Relaxed point defects in Bi4Sb2S9 (C2/c)

Each is one defect in a periodic cell, named by the atoms that it adds and removes. Nearby atoms may have rearranged, and its site needn't be the most stable one. Unless it was free, the lattice is the bulk crystal's, which may come from another functional.

Br in place of one S atom (Bi24BrS53Sb12, charge +1), relaxed in r2SCAN+rVV10:
90
Lattice="11.3984 0 0.245 5.6992 11.5477 0.1225 0.2512 0 18.9568" pbc="T T T"
Bi 3.755 3.879 0.442
Bi 9.521 0.065 0.541
Bi 9.547 7.759 0.558
S 5.849 5.068 1.496
S 7.476 9.522 1.54
S 11.631 1.22 1.596
S 11.65 8.955 1.625
S 7.537 1.9 1.677
S 3.749 1.049 1.799
S 13.191 5.753 1.786
S 9.312 5.071 2.099
S 15.142 8.822 2.106
Sb 5.664 7.655 3.023
Sb 11.374 11.517 3.125
Sb 11.19 3.889 3.182
Bi 7.616 11.331 3.428
Bi 7.462 3.739 3.588
Bi 13.337 7.635 3.651
S 4.067 6.396 4.517
S 9.765 10.201 4.593
S 9.628 2.673 4.744
S 5.753 9.525 4.831
S 5.684 1.835 4.857
S 11.503 5.696 5.009
Br 1.838 2.383 5.081
S 7.492 6.45 5.166
S 13.204 10.308 5.308
Bi 9.621 7.695 6.235
Bi 4.069 3.873 6.363
Bi 15.347 11.518 6.405
Sb 5.883 7.718 6.639
Sb 5.892 0.007 6.654
Sb 11.411 4.123 6.985
S 7.802 1.178 7.802
S 7.829 8.83 7.828
S 13.487 5.062 8.002
S 4.009 1.929 8.121
S 9.695 5.728 8.127
S 5.57 5.103 8.266
S 11.321 8.924 8.332
S 15.411 9.635 8.288
S 11.258 1.29 8.375
Bi 1.963 0.072 9.138
Bi 7.729 3.87 9.333
Bi 13.47 7.802 9.41
Bi 3.914 3.736 10.059
Bi 9.692 7.701 10.099
Bi 15.309 11.489 10.187
S 1.953 1.907 11.043
S 6.051 2.602 11.038
S 6.022 10.311 10.983
S 7.663 5.801 11.136
S 11.764 6.478 11.115
S 13.359 9.642 11.305
S 3.842 6.549 11.378
S 9.51 2.706 11.467
S 9.51 10.337 11.486
Sb 5.774 7.697 12.528
Sb 11.466 3.857 12.627
Sb 11.456 11.51 12.665
Bi 1.994 0.036 12.945
Bi 7.73 3.957 13.068
Bi 13.436 7.767 13.194
S 4.132 1.224 14.015
S 9.887 5.125 14.132
S 5.886 5.857 14.334
S 15.579 8.956 14.28
S 11.56 2.004 14.417
S 11.577 9.691 14.461
S 7.552 1.263 14.63
S 13.303 5.077 14.747
S 7.601 8.955 14.682
Bi 4.057 3.903 15.611
Bi 9.719 0.088 15.719
Bi 9.758 7.757 15.759
Sb 6.006 7.684 16.172
Sb 11.699 3.822 16.259
Sb 11.692 11.519 16.292
S 2.236 2.65 17.132
S 7.946 6.532 17.314
S 13.636 10.369 17.389
S 4.1 5.75 17.52
S 9.783 1.944 17.626
S 9.846 9.627 17.638
S 5.711 10.321 17.609
S 5.718 2.6 17.68
S 11.459 6.441 17.773
Bi 7.804 3.778 18.749
Bi 7.83 11.469 18.664
Bi 13.566 7.599 18.844

Br in place of one S atom (Bi24BrS53Sb12, charge -1), loosely relaxed in r2SCAN+rVV10:
90
Lattice="11.3984 0 0.245 5.6992 11.5477 0.1225 0.2512 0 18.9568" pbc="T T T"
Bi 9.533 7.642 0.448
Bi 9.493 0.027 0.518
Bi 3.774 3.823 0.474
S 7.368 9.208 1.255
S 11.632 8.934 1.465
S 11.648 1.025 1.621
S 5.867 5.008 1.603
S 3.715 0.908 1.683
S 7.657 1.92 1.784
S 13.139 5.734 1.756
S 15.097 8.822 2.069
S 9.374 5.064 2.286
Sb 5.573 7.615 3.026
Sb 11.402 11.487 3.014
Bi 7.673 10.993 3.341
Sb 11.155 3.822 3.426
Bi 13.205 7.68 3.567
Bi 7.434 3.75 3.719
S 9.918 9.983 4.423
S 3.907 6.45 4.504
S 5.516 1.795 4.678
S 5.673 9.475 4.803
S 9.579 2.801 5.036
S 11.57 5.734 5.089
S 7.466 6.463 5.18
S 13.269 10.4 5.239
Br 1.508 1.276 5.265
Bi 3.644 3.893 5.994
Bi 9.704 0.07 6.335
Bi 9.578 7.681 6.365
Sb 5.877 0.033 6.52
Sb 5.83 7.672 6.668
Sb 12.159 4.222 7.023
S 7.732 1.209 7.733
S 7.701 8.902 7.81
S 3.807 2.079 7.976
S 13.944 5.592 8.005
S 5.885 4.966 8.1
S 9.785 5.841 8.262
S 15.344 9.662 8.328
S 11.194 9.082 8.393
S 11.118 1.425 8.493
Bi 1.924 0.255 9.112
Bi 7.951 3.934 9.266
Bi 13.329 7.999 9.513
Bi 4.176 3.894 9.833
Bi 9.559 7.715 10.124
Bi 15.264 11.528 10.224
S 6.167 2.559 10.909
S 2.016 2.033 11.048
S 5.986 10.39 11.005
S 7.678 5.779 11.172
S 11.659 6.594 11.237
S 3.789 6.66 11.361
S 9.518 10.49 11.434
S 13.323 9.783 11.497
S 9.568 2.639 11.611
Sb 5.72 0.088 12.535
Sb 5.736 7.751 12.518
Sb 11.49 3.844 12.7
Bi 1.984 0.129 12.884
Bi 7.711 3.902 13.045
Bi 13.405 7.812 13.25
S 4.083 1.296 14.082
S 9.86 5.023 14.249
S 5.846 5.854 14.287
S 15.595 8.961 14.352
S 11.623 2.008 14.479
S 11.52 9.762 14.453
S 7.469 1.344 14.709
S 7.597 8.956 14.665
S 13.379 5.061 14.788
Bi 9.779 7.732 15.635
Bi 9.669 0.143 15.708
Bi 4.11 3.875 15.661
Sb 6.046 7.624 16.143
Sb 11.76 3.871 16.32
Sb 11.627 11.521 16.315
S 2.298 2.657 17.216
S 8.02 6.421 17.203
S 13.602 10.371 17.351
S 5.609 10.313 17.529
S 4.205 5.721 17.591
S 11.562 6.43 17.608
S 9.865 9.537 17.574
S 9.793 1.966 17.662
S 5.8 2.587 17.769
Bi 7.796 11.335 18.63
Bi 13.616 7.57 18.81
Bi 7.869 3.767 18.853

Br in place of one S atom (Bi24BrS53Sb12, charge +1), relaxed in HSE06:
90
Lattice="11.3984 0 0.245 5.6992 11.5477 0.1225 0.2512 0 18.9568" pbc="T T T"
Bi 3.792 3.894 0.413
Bi 9.551 0.084 0.512
Bi 9.58 7.772 0.54
S 5.854 5.062 1.485
S 11.639 1.215 1.571
S 11.656 8.947 1.605
S 7.488 9.545 1.558
S 7.537 1.918 1.678
S 3.746 1.066 1.84
S 13.195 5.761 1.793
S 9.311 5.073 2.139
S 15.144 8.834 2.148
Sb 5.632 7.683 3.051
Sb 11.157 3.881 3.215
Sb 11.333 11.539 3.152
Bi 7.645 11.341 3.423
Bi 7.496 3.724 3.561
Bi 13.363 7.616 3.625
S 4.07 6.409 4.497
S 9.766 10.21 4.571
S 9.621 2.674 4.732
S 5.757 9.508 4.834
S 5.691 1.809 4.855
S 11.495 5.668 5.004
Br 1.815 2.409 5.095
S 7.495 6.457 5.197
S 13.204 10.311 5.332
Bi 9.6 7.676 6.246
Bi 4.04 3.862 6.386
Bi 15.317 11.498 6.426
Sb 5.93 0.03 6.631
Sb 5.915 7.74 6.619
Sb 11.438 4.148 6.969
S 7.808 1.188 7.77
S 7.836 8.827 7.794
S 13.49 5.078 7.972
S 4.001 1.946 8.122
S 9.718 5.739 8.107
S 5.547 5.098 8.282
S 15.399 9.65 8.288
S 11.255 1.282 8.394
S 11.322 8.93 8.355
Bi 1.93 0.081 9.159
Bi 7.682 3.881 9.355
Bi 13.441 7.82 9.434
Bi 3.941 3.717 10.042
Bi 9.742 7.67 10.063
Bi 15.339 11.476 10.162
S 1.969 1.891 11.04
S 6.056 2.6 11.018
S 6.024 10.317 10.959
S 7.661 5.783 11.13
S 11.778 6.48 11.095
S 13.368 9.627 11.308
S 3.842 6.54 11.412
S 9.505 2.701 11.5
S 9.504 10.319 11.524
Sb 11.432 3.832 12.643
Sb 5.742 7.677 12.555
Sb 11.416 11.479 12.679
Bi 2.024 0.046 12.918
Bi 7.757 3.978 13.045
Bi 13.468 7.787 13.175
S 4.136 1.213 13.985
S 9.89 5.121 14.099
S 5.888 5.88 14.335
S 15.583 8.951 14.256
S 11.559 2.028 14.414
S 11.579 9.713 14.466
S 7.547 1.26 14.653
S 7.595 8.952 14.705
S 13.303 5.075 14.768
Bi 4.026 3.919 15.633
Bi 9.685 0.11 15.742
Bi 9.73 7.778 15.778
Sb 11.74 3.803 16.231
Sb 6.043 7.66 16.151
Sb 11.725 11.505 16.265
S 2.237 2.635 17.093
S 7.949 6.521 17.273
S 13.634 10.362 17.356
S 4.09 5.736 17.512
S 9.779 1.934 17.622
S 9.842 9.609 17.634
S 5.702 10.325 17.631
S 5.714 2.606 17.699
S 11.452 6.449 17.795
Bi 7.797 11.443 18.695
Bi 7.772 3.767 18.776
Bi 13.527 7.585 18.87

Br in place of one S atom (Bi24BrS53Sb12, charge -1), relaxed in HSE06:
90
Lattice="11.3984 0 0.245 5.6992 11.5477 0.1225 0.2512 0 18.9568" pbc="T T T"
Bi 3.81 3.841 0.45
Bi 9.568 7.668 0.424
Bi 9.532 0.036 0.507
S 7.416 9.225 1.276
S 11.635 8.924 1.449
S 11.655 1.037 1.595
S 5.865 5.004 1.575
S 3.696 0.943 1.744
S 7.655 1.938 1.783
S 13.145 5.744 1.755
S 15.093 8.824 2.095
S 9.363 5.082 2.324
Sb 5.54 7.649 3.039
Sb 11.352 11.512 3.039
Bi 7.69 11.014 3.345
Sb 11.133 3.836 3.439
Bi 13.225 7.651 3.546
Bi 7.466 3.745 3.689
S 9.912 10.012 4.416
S 3.912 6.455 4.47
S 5.549 1.774 4.702
S 5.681 9.458 4.812
S 9.564 2.785 4.998
S 11.59 5.693 5.094
S 7.472 6.472 5.207
Br 1.479 1.287 5.265
S 13.274 10.407 5.253
Bi 3.627 3.881 6.026
Bi 9.667 0.051 6.355
Bi 9.558 7.654 6.385
Sb 5.921 0.042 6.508
Sb 5.867 7.697 6.643
Sb 12.188 4.22 7.021
S 7.74 1.23 7.697
S 7.717 8.89 7.786
S 3.786 2.1 7.971
S 13.953 5.599 7.98
S 5.903 4.969 8.119
S 9.77 5.847 8.259
S 15.332 9.688 8.326
S 11.192 9.068 8.42
S 11.101 1.436 8.505
Bi 1.871 0.281 9.125
Bi 7.927 3.942 9.297
Bi 13.298 7.993 9.523
Bi 4.21 3.889 9.804
Bi 9.606 7.691 10.112
Bi 15.288 11.506 10.212
S 6.177 2.571 10.885
S 2.007 2.025 11.038
S 5.995 10.395 10.969
S 7.699 5.76 11.182
S 11.683 6.583 11.201
S 3.782 6.642 11.403
S 13.308 9.753 11.474
S 9.518 10.489 11.467
S 9.57 2.637 11.646
Sb 5.698 7.728 12.545
Sb 5.68 0.07 12.555
Sb 11.454 3.826 12.726
Bi 2.003 0.146 12.851
Bi 7.731 3.913 13.027
Bi 13.426 7.833 13.225
S 4.084 1.29 14.038
S 9.856 5.015 14.225
S 5.851 5.88 14.287
S 15.587 8.965 14.317
S 11.514 9.788 14.443
S 11.638 2.034 14.484
S 7.476 1.333 14.737
S 7.595 8.946 14.679
S 13.381 5.067 14.831
Bi 9.65 0.162 15.743
Bi 4.082 3.894 15.68
Bi 9.751 7.741 15.652
Sb 6.079 7.609 16.121
Sb 11.799 3.84 16.303
Sb 11.667 11.503 16.287
S 2.301 2.645 17.177
S 8.013 6.425 17.161
S 13.608 10.36 17.316
S 4.194 5.705 17.578
S 11.547 6.427 17.633
S 9.861 9.519 17.558
S 5.607 10.311 17.556
S 9.783 1.946 17.667
S 5.786 2.577 17.796
Bi 7.766 11.304 18.669
Bi 13.568 7.547 18.822
Bi 7.828 3.751 18.875

Ti in place of one Sb atom (Bi24S54Sb11Ti, charge +1), loosely relaxed in r2SCAN+rVV10:
90
Lattice="11.3984 0 0.245 5.6992 11.5477 0.1225 0.2512 0 18.9568" pbc="T T T"
Bi 9.647 0.206 0.411
Bi 3.921 3.907 0.488
Bi 9.255 7.841 0.67
S 11.791 1.276 1.524
S 5.966 5.112 1.537
S 7.482 9.672 1.533
S 7.605 1.913 1.617
S 11.504 8.826 1.579
S 13.19 5.696 1.757
S 3.793 1.143 1.87
S 15.012 8.824 1.934
S 9.421 5.032 2.088
Sb 5.532 7.721 2.944
Sb 11.419 11.508 3.139
Sb 11.35 3.877 3.191
Bi 7.623 3.734 3.57
Bi 13.251 7.638 3.602
Bi 7.671 11.495 3.55
S 4.004 6.437 4.433
S 9.771 10.225 4.566
S 9.771 2.566 4.68
S 5.775 1.787 4.823
S 5.715 9.575 4.766
S 11.525 5.675 5.002
S 1.843 2.544 5.087
S 7.475 6.469 5.092
S 13.194 10.256 5.299
Bi 3.973 3.729 6.195
Bi 9.614 7.601 6.253
Bi 15.323 11.48 6.415
Sb 5.896 7.757 6.589
Sb 11.621 3.82 6.816
Sb 11.59 11.528 6.793
S 7.807 8.908 7.733
S 7.786 1.147 7.827
S 13.559 4.986 7.965
S 4.044 1.906 8.105
S 9.679 5.747 8.165
S 5.648 5.108 8.283
S 11.295 8.929 8.301
S 15.403 9.603 8.299
S 11.288 1.266 8.357
Bi 1.991 0.102 9.192
Bi 7.741 3.953 9.341
Bi 13.397 7.766 9.38
Bi 3.934 3.816 9.961
Bi 9.648 7.639 10.041
Bi 15.31 11.45 10.186
S 6.029 10.308 10.998
S 1.919 1.968 11.087
S 6.048 2.648 11.089
S 11.728 6.485 11.128
S 13.306 9.67 11.241
S 7.785 5.766 11.281
S 3.814 6.554 11.35
S 9.498 10.375 11.539
S 9.494 2.563 11.727
Sb 5.755 7.69 12.488
Sb 11.414 11.522 12.707
Sb 11.388 3.753 12.825
Bi 2.014 0.087 12.971
Bi 7.617 3.831 13.127
Bi 13.417 7.847 13.135
S 4.134 1.241 14.104
S 15.586 9.035 14.208
S 5.79 5.869 14.356
S 11.573 9.682 14.504
S 11.794 2.088 14.628
S 7.645 8.864 14.616
S 7.546 1.262 14.659
S 9.854 4.734 14.652
S 13.189 5.225 14.931
Bi 9.807 0.225 15.646
Bi 3.944 4.019 15.688
Bi 9.709 7.571 15.756
Sb 5.941 7.768 16.102
Ti 11.806 4.01 16.324
Sb 11.78 11.479 16.346
S 2.043 2.904 17.261
S 7.818 6.576 17.321
S 13.803 10.441 17.409
S 9.94 2.191 17.495
S 5.88 10.512 17.489
S 5.802 2.719 17.611
S 4.117 5.835 17.591
S 9.931 9.459 17.628
S 11.213 5.879 17.75
Bi 2.287 0.029 18.52
Bi 7.927 3.843 18.727
Bi 13.287 7.377 18.749

Ti in place of one Sb atom (Bi24S54Sb11Ti, charge -1, atomic moments summing to 1.5 μB), loosely relaxed in r2SCAN+rVV10:
90
Lattice="11.3984 0 0.245 5.6992 11.5477 0.1225 0.2512 0 18.9568" pbc="T T T"
Bi 9.638 0.196 0.429
Bi 3.866 3.898 0.395
Bi 9.315 7.728 0.573
S 11.765 1.304 1.538
S 5.959 5.108 1.523
S 7.476 9.653 1.519
S 7.583 1.896 1.602
S 11.503 8.815 1.563
S 13.209 5.717 1.717
S 3.78 1.16 1.881
S 15.076 8.872 1.998
S 9.448 5.01 2.056
Sb 5.565 7.713 2.962
Sb 11.386 11.504 3.127
Sb 11.378 3.874 3.177
Bi 7.628 3.735 3.513
Bi 7.639 11.424 3.491
Bi 13.267 7.634 3.553
S 4.012 6.436 4.454
S 9.795 2.55 4.642
S 9.769 10.21 4.577
S 5.775 1.786 4.81
S 5.737 9.554 4.812
S 11.522 5.694 4.984
S 1.853 2.566 5.072
S 7.496 6.437 5.14
S 13.199 10.245 5.3
Bi 3.976 3.754 6.187
Bi 9.627 7.59 6.299
Bi 15.321 11.472 6.423
Sb 5.903 7.711 6.614
Sb 11.636 3.834 6.794
Sb 11.6 11.531 6.774
S 7.784 1.18 7.808
S 7.804 8.875 7.781
S 13.562 5.007 7.947
S 4.033 1.898 8.071
S 9.707 5.736 8.204
S 11.285 1.283 8.341
S 5.687 5.094 8.285
S 11.295 8.945 8.345
S 15.398 9.607 8.311
Bi 1.981 0.111 9.191
Bi 7.76 3.93 9.415
Bi 13.406 7.794 9.441
Bi 3.954 3.79 9.943
Bi 9.641 7.633 10.073
Bi 15.285 11.478 10.184
S 6.006 10.335 10.981
S 1.94 1.973 11.073
S 6.033 2.621 11.076
S 11.727 6.501 11.178
S 7.793 5.77 11.306
S 13.365 9.671 11.285
S 3.828 6.524 11.367
S 9.499 10.354 11.508
S 9.506 2.569 11.749
Sb 5.788 7.677 12.493
Sb 11.413 11.498 12.688
Sb 11.446 3.81 12.939
Bi 1.997 0.078 12.958
Bi 7.665 3.817 13.18
Bi 13.453 7.765 13.217
S 4.127 1.207 14.079
S 15.618 9.036 14.212
S 5.784 5.901 14.338
S 11.607 9.676 14.508
S 7.533 1.246 14.622
S 11.813 2.025 14.642
S 9.801 4.777 14.627
S 7.673 8.88 14.578
S 13.081 5.274 14.908
Bi 9.811 0.225 15.646
Bi 3.765 4.01 15.631
Bi 9.765 7.611 15.751
Sb 5.975 7.767 16.075
Sb 11.754 11.505 16.342
Ti 11.55 3.88 16.464
S 7.854 6.533 17.253
S 2.114 2.899 17.367
S 13.764 10.47 17.425
S 9.875 2.216 17.462
S 4.116 5.843 17.522
S 5.879 10.557 17.477
S 5.8 2.705 17.587
S 9.888 9.503 17.615
S 11.218 6.07 17.819
Bi 2.285 0.083 18.52
Bi 7.891 3.821 18.688
Bi 13.34 7.449 18.713

Ti in place of one Sb atom (Bi24S54Sb11Ti, atomic moments summing to 0.8 μB), loosely relaxed in r2SCAN+rVV10:
90
Lattice="11.3984 0 0.245 5.6992 11.5477 0.1225 0.2512 0 18.9568" pbc="T T T"
Bi 9.648 0.197 0.404
Bi 3.873 3.902 0.442
Bi 9.303 7.816 0.636
S 11.766 1.283 1.531
S 5.948 5.102 1.531
S 7.496 9.671 1.52
S 7.61 1.91 1.622
S 11.525 8.853 1.553
S 13.197 5.728 1.732
S 3.783 1.149 1.876
S 15.064 8.848 1.967
S 9.421 5.042 2.093
Sb 5.569 7.724 2.952
Sb 11.411 11.51 3.133
Sb 11.355 3.898 3.189
Bi 7.659 11.459 3.524
Bi 7.614 3.745 3.553
Bi 13.265 7.652 3.572
S 4.012 6.448 4.431
S 9.768 10.219 4.564
S 9.781 2.578 4.674
S 5.768 1.787 4.826
S 5.735 9.567 4.794
S 11.543 5.689 5.003
S 1.85 2.546 5.087
S 7.487 6.455 5.125
S 13.193 10.257 5.299
Bi 3.968 3.738 6.198
Bi 9.631 7.595 6.268
Bi 15.323 11.481 6.416
Sb 5.9 7.744 6.608
Sb 11.631 3.82 6.808
Sb 11.594 11.531 6.79
S 7.785 1.161 7.818
S 7.814 8.888 7.757
S 13.559 4.986 7.976
S 4.045 1.905 8.099
S 9.694 5.741 8.176
S 11.282 1.275 8.345
S 5.657 5.106 8.296
S 11.307 8.927 8.32
S 15.399 9.612 8.302
Bi 1.985 0.104 9.182
Bi 7.747 3.951 9.368
Bi 13.414 7.772 9.41
Bi 3.936 3.806 9.968
Bi 9.653 7.636 10.053
Bi 15.299 11.465 10.192
S 6.018 10.316 10.979
S 1.926 1.96 11.078
S 6.047 2.638 11.082
S 11.737 6.488 11.15
S 7.788 5.769 11.297
S 13.343 9.658 11.266
S 3.824 6.537 11.364
S 9.486 10.363 11.522
S 9.512 2.58 11.743
Sb 5.776 7.685 12.502
Sb 11.418 11.495 12.684
Sb 11.427 3.787 12.88
Bi 1.996 0.076 12.969
Bi 7.632 3.816 13.146
Bi 13.437 7.791 13.184
S 4.127 1.212 14.077
S 15.595 9.04 14.215
S 5.779 5.887 14.344
S 11.577 9.67 14.49
S 7.55 1.243 14.629
S 11.816 2.072 14.64
S 9.826 4.739 14.639
S 7.657 8.866 14.604
S 13.122 5.258 14.941
Bi 9.819 0.22 15.63
Bi 3.826 3.991 15.644
Bi 9.737 7.566 15.769
Sb 5.95 7.766 16.086
Sb 11.771 11.477 16.326
Ti 11.665 3.947 16.387
S 2.076 2.89 17.321
S 7.827 6.566 17.305
S 13.795 10.443 17.386
S 9.899 2.187 17.487
S 5.884 10.535 17.477
S 5.787 2.694 17.617
S 4.113 5.821 17.553
S 9.912 9.484 17.613
S 11.208 5.976 17.794
Bi 2.282 0.08 18.513
Bi 7.884 3.834 18.713
Bi 13.309 7.397 18.689

Ti in place of one Sb atom (Bi24S54Sb11Ti, charge +1), relaxed in HSE06:
90
Lattice="11.3984 0 0.245 5.6992 11.5477 0.1225 0.2512 0 18.9568" pbc="T T T"
Bi 9.696 0.232 0.373
Bi 3.949 3.93 0.469
Bi 9.243 7.858 0.646
S 11.816 1.273 1.492
S 5.978 5.103 1.517
S 11.489 8.792 1.518
S 7.496 9.694 1.516
S 7.614 1.925 1.626
S 13.188 5.711 1.733
S 3.798 1.151 1.906
S 15.026 8.858 1.989
S 9.42 5.044 2.128
Sb 5.496 7.765 2.96
Sb 11.319 3.891 3.217
Sb 11.388 11.526 3.161
Bi 13.275 7.627 3.544
Bi 7.709 11.474 3.523
Bi 7.655 3.71 3.556
S 3.996 6.451 4.39
S 9.777 10.225 4.541
S 9.778 2.563 4.654
S 5.775 1.754 4.822
S 5.723 9.55 4.772
S 11.535 5.643 5.004
S 1.856 2.549 5.122
S 7.475 6.471 5.114
S 13.19 10.253 5.332
Bi 3.953 3.717 6.23
Bi 9.581 7.576 6.272
Bi 15.292 11.453 6.436
Sb 5.928 7.763 6.56
Sb 11.669 3.843 6.795
Sb 11.63 11.543 6.775
S 7.806 8.907 7.694
S 7.791 1.159 7.794
S 13.566 4.988 7.943
S 4.061 1.925 8.115
S 9.665 5.759 8.171
S 5.658 5.109 8.333
S 11.286 8.92 8.324
S 15.402 9.616 8.299
S 11.289 1.257 8.377
Bi 1.959 0.12 9.216
Bi 7.728 3.974 9.379
Bi 13.366 7.79 9.401
Bi 3.981 3.799 9.949
Bi 9.677 7.624 10.017
Bi 15.353 11.44 10.155
S 6.041 10.312 10.973
S 1.929 1.953 11.092
S 6.066 2.654 11.095
S 11.734 6.49 11.095
S 13.316 9.659 11.241
S 7.808 5.746 11.299
S 3.807 6.549 11.385
S 9.5 10.367 11.588
S 9.493 2.549 11.783
Sb 5.718 7.67 12.516
Sb 11.384 11.499 12.743
Bi 2.038 0.102 12.949
Sb 11.355 3.753 12.863
Bi 7.631 3.833 13.103
Bi 13.446 7.864 13.11
S 4.137 1.226 14.09
S 15.584 9.031 14.174
S 5.773 5.895 14.355
S 11.587 9.706 14.525
S 11.81 2.124 14.635
S 7.629 8.864 14.632
S 7.539 1.262 14.688
S 9.873 4.726 14.661
S 13.183 5.238 14.961
Bi 9.783 0.251 15.662
Bi 3.9 4.026 15.732
Bi 9.674 7.59 15.755
Sb 5.968 7.742 16.079
Ti 11.811 4.009 16.288
Sb 11.813 11.466 16.332
S 2.02 2.921 17.257
S 7.812 6.555 17.264
S 13.821 10.447 17.368
S 9.926 2.175 17.484
S 5.889 10.53 17.501
S 5.795 2.731 17.641
S 4.104 5.825 17.588
S 9.923 9.432 17.61
S 11.159 5.851 17.742
Bi 2.27 0.034 18.519
Bi 13.182 7.311 18.71
Bi 7.893 3.828 18.767

Ti in place of one Sb atom (Bi24S54Sb11Ti, atomic moments summing to 0.9 μB), relaxed in HSE06:
90
Lattice="11.3984 0 0.245 5.6992 11.5477 0.1225 0.2512 0 18.9568" pbc="T T T"
Bi 9.701 0.208 0.359
Bi 3.917 3.927 0.403
Bi 9.277 7.842 0.611
S 11.792 1.296 1.492
S 5.966 5.1 1.523
S 11.499 8.837 1.496
S 7.495 9.699 1.495
S 7.639 1.919 1.632
S 13.195 5.745 1.718
S 3.796 1.165 1.902
S 15.065 8.899 1.999
S 9.423 5.063 2.144
Sb 5.51 7.775 2.97
Sb 11.381 11.526 3.148
Sb 11.333 3.921 3.211
Bi 7.658 3.713 3.539
Bi 13.284 7.66 3.505
Bi 7.701 11.444 3.482
S 3.992 6.471 4.387
S 9.775 10.213 4.522
S 9.802 2.586 4.653
S 5.769 1.753 4.818
S 5.749 9.549 4.788
S 11.559 5.672 5.003
S 1.881 2.572 5.112
S 7.489 6.46 5.135
S 13.191 10.256 5.332
Bi 3.97 3.739 6.222
Bi 9.593 7.567 6.301
Bi 15.3 11.459 6.43
Sb 5.924 0 6.64
Sb 5.936 7.753 6.568
Sb 11.689 3.85 6.782
S 7.807 8.89 7.72
S 7.789 1.163 7.775
S 13.585 5.001 7.937
S 4.062 1.935 8.09
S 9.684 5.75 8.192
S 5.688 5.113 8.346
S 11.291 8.923 8.349
S 15.395 9.627 8.291
S 11.279 1.277 8.366
Bi 1.949 0.134 9.204
Bi 7.737 3.954 9.413
Bi 13.376 7.793 9.436
Bi 3.995 3.791 9.945
Bi 9.684 7.62 10.036
Bi 15.335 11.448 10.159
S 6.034 10.323 10.947
S 1.953 1.951 11.085
S 6.059 2.626 11.08
S 11.745 6.495 11.122
S 7.831 5.723 11.327
S 13.359 9.649 11.271
S 3.823 6.53 11.394
S 9.506 10.346 11.556
S 9.486 2.529 11.831
Sb 5.753 7.654 12.519
Sb 11.39 11.467 12.735
Bi 2.041 0.075 12.931
Sb 11.377 3.761 12.924
Bi 7.626 3.802 13.142
Bi 13.47 7.808 13.158
S 4.134 1.181 14.082
S 15.608 9.035 14.168
S 5.76 5.915 14.345
S 11.596 9.682 14.523
S 11.84 2.069 14.634
S 9.805 4.709 14.646
S 7.637 8.862 14.621
S 7.541 1.228 14.663
S 13.077 5.282 14.965
Bi 9.806 0.228 15.639
Bi 3.727 4.019 15.654
Bi 9.685 7.573 15.78
Sb 5.961 7.745 16.063
Sb 11.818 11.452 16.327
Ti 11.621 3.908 16.378
S 2.067 2.899 17.344
S 7.798 6.544 17.263
S 13.829 10.428 17.35
S 9.866 2.155 17.472
S 4.077 5.813 17.53
S 5.909 10.558 17.473
S 5.791 2.71 17.638
S 9.896 9.457 17.591
S 11.139 5.961 17.817
Bi 2.272 0.108 18.51
Bi 13.199 7.339 18.667
Bi 7.834 3.824 18.764

Ti in place of one Sb atom (Bi24S54Sb11Ti, charge -1, atomic moments summing to 1.6 μB), relaxed in HSE06:
90
Lattice="11.3984 0 0.245 5.6992 11.5477 0.1225 0.2512 0 18.9568" pbc="T T T"
Bi 3.873 3.901 0.34
Bi 9.684 0.213 0.367
Bi 9.336 7.769 0.553
S 11.768 1.312 1.5
S 5.977 5.103 1.503
S 11.504 8.83 1.534
S 7.484 9.671 1.518
S 7.611 1.925 1.624
S 13.208 5.742 1.721
S 3.771 1.165 1.904
S 15.083 8.869 2.037
S 9.452 5.04 2.112
Sb 5.553 7.749 2.976
Sb 11.352 11.531 3.143
Sb 11.344 3.899 3.213
Bi 7.649 3.74 3.5
Bi 13.297 7.623 3.535
Bi 7.665 11.404 3.455
S 4.018 6.451 4.406
S 9.765 10.224 4.537
S 9.794 2.577 4.63
S 5.77 1.766 4.81
S 5.746 9.529 4.811
S 11.531 5.672 5
S 1.861 2.574 5.11
S 7.5 6.453 5.163
S 13.203 10.261 5.325
Bi 3.953 3.74 6.21
Bi 9.605 7.576 6.322
Bi 15.31 11.458 6.435
Sb 5.934 0.007 6.624
Sb 5.935 7.733 6.587
Sb 11.682 3.861 6.778
S 7.802 8.877 7.746
S 7.794 1.178 7.763
S 13.572 5.016 7.918
S 4.036 1.922 8.07
S 9.7 5.754 8.196
S 5.692 5.086 8.328
S 15.393 9.631 8.3
S 11.276 1.278 8.369
S 11.29 8.935 8.373
Bi 1.94 0.127 9.21
Bi 7.743 3.937 9.437
Bi 13.376 7.805 9.458
Bi 3.995 3.773 9.927
Bi 9.679 7.612 10.053
Bi 15.318 11.463 10.164
S 6.045 2.616 11.044
S 6.01 10.338 10.958
S 1.955 1.949 11.077
S 11.745 6.49 11.139
S 7.803 5.738 11.32
S 13.382 9.645 11.287
S 3.831 6.519 11.405
S 9.503 10.336 11.547
S 9.497 2.568 11.793
Sb 5.757 7.655 12.529
Sb 11.384 11.464 12.702
Bi 2.021 0.098 12.942
Sb 11.412 3.784 12.98
Bi 7.679 3.821 13.17
Bi 13.479 7.763 13.192
S 4.137 1.19 14.053
S 15.607 9.01 14.2
S 5.787 5.922 14.345
S 11.612 9.696 14.509
S 11.818 2.024 14.642
S 9.784 4.765 14.609
S 7.644 8.888 14.616
S 7.551 1.234 14.65
S 13.07 5.292 14.918
Bi 9.795 0.207 15.64
Bi 3.69 4.019 15.628
Bi 9.728 7.643 15.762
Sb 5.998 7.737 16.069
Sb 11.803 11.476 16.315
Ti 11.537 3.875 16.468
S 7.857 6.533 17.227
S 2.161 2.864 17.395
S 13.78 10.427 17.364
S 9.82 2.132 17.47
S 4.085 5.814 17.497
S 5.891 10.556 17.481
S 5.802 2.709 17.62
S 9.87 9.502 17.599
S 11.198 6.129 17.83
Bi 2.256 0.103 18.519
Bi 7.828 3.829 18.749
Bi 13.29 7.433 18.734
